Relaxed crystal structures

Ca3Os2Tc2O12 (P1), relaxed in r2SCAN:
{"group": "P1", "cell": {"a": 5.361, "b": 5.467, "c": 7.66, "alpha": 90.07, "beta": 90.02, "gamma": 90.59}, "sites": [["Ca", "1a", 0.99, 0.045, 0.25], ["Ca", "1a", 0.511, 0.5469, 0.2505], ["Ca", "1a", 0.0089, 0.95, 0.7497], ["Tc", "1a", 0.4971, 0.0015, 0.5064], ["Tc", "1a", -0.0011, 0.4957, -0.0074], ["Os", "1a", 0.4962, 0, -0.0051], ["Os", "1a", -0.0004, 0.4964, 0.5056], ["O", "1a", 0.0845, 0.4823, 0.2517], ["O", "1a", 0.4167, 0.974, 0.2483], ["O", "1a", 0.9206, 0.507, 0.7473], ["O", "1a", 0.5823, 0.0215, 0.7527], ["O", "1a", 0.7059, 0.2829, 0.0539], ["O", "1a", 0.7957, 0.7896, 0.4579], ["O", "1a", 0.2858, 0.7156, 0.9593], ["O", "1a", 0.1884, 0.1963, 0.5337], ["O", "1a", 0.1928, 0.1921, 0.9666], ["O", "1a", 0.2824, 0.7116, 0.5398], ["O", "1a", 0.7907, 0.7936, 0.0414], ["O", "1a", 0.711, 0.2873, 0.4461]]}

Ca3Ru2Tc2O12 (P1), relaxed in r2SCAN:
{"group": "P1", "cell": {"a": 5.341, "b": 5.445, "c": 7.632, "alpha": 90.14, "beta": 90.03, "gamma": 90.8}, "sites": [["Ca", "1a", 0.99, 0.045, 0.25], ["Ca", "1a", 0.511, 0.5477, 0.2507], ["Ca", "1a", 0.0073, 0.9512, 0.7492], ["Tc", "1a", 0.4965, 0.0025, 0.5069], ["Tc", "1a", 0.9987, 0.4951, 0.9919], ["Ru", "1a", 0.496, -0.0005, 0.9945], ["Ru", "1a", 0.9995, 0.4969, 0.5061], ["O", "1a", 0.0831, 0.4844, 0.2497], ["O", "1a", 0.4173, 0.9742, 0.2496], ["O", "1a", 0.9201, 0.5042, 0.7481], ["O", "1a", 0.5806, 0.0228, 0.7517], ["O", "1a", 0.7059, 0.2851, 0.0532], ["O", "1a", 0.7939, 0.7922, 0.459], ["O", "1a", 0.2834, 0.7145, 0.9588], ["O", "1a", 0.1893, 0.1956, 0.533], ["O", "1a", 0.1895, 0.1927, 0.9671], ["O", "1a", 0.283, 0.713, 0.5399], ["O", "1a", 0.7918, 0.7922, 0.0403], ["O", "1a", 0.7083, 0.2868, 0.4464]]}

Ca2CrRuO6 (R-3), relaxed in r2SCAN+U:
{"group": "R-3", "cell": {"a": 5.432, "c": 13.012}, "sites": [["Ca", "6c", 0, 0, 0.2502], ["Ru", "3a", 0, 0, 0], ["Cr", "3b", 0, 0, 0.5], ["O", "18f", 0.0014, 0.4263, 0.75]]}
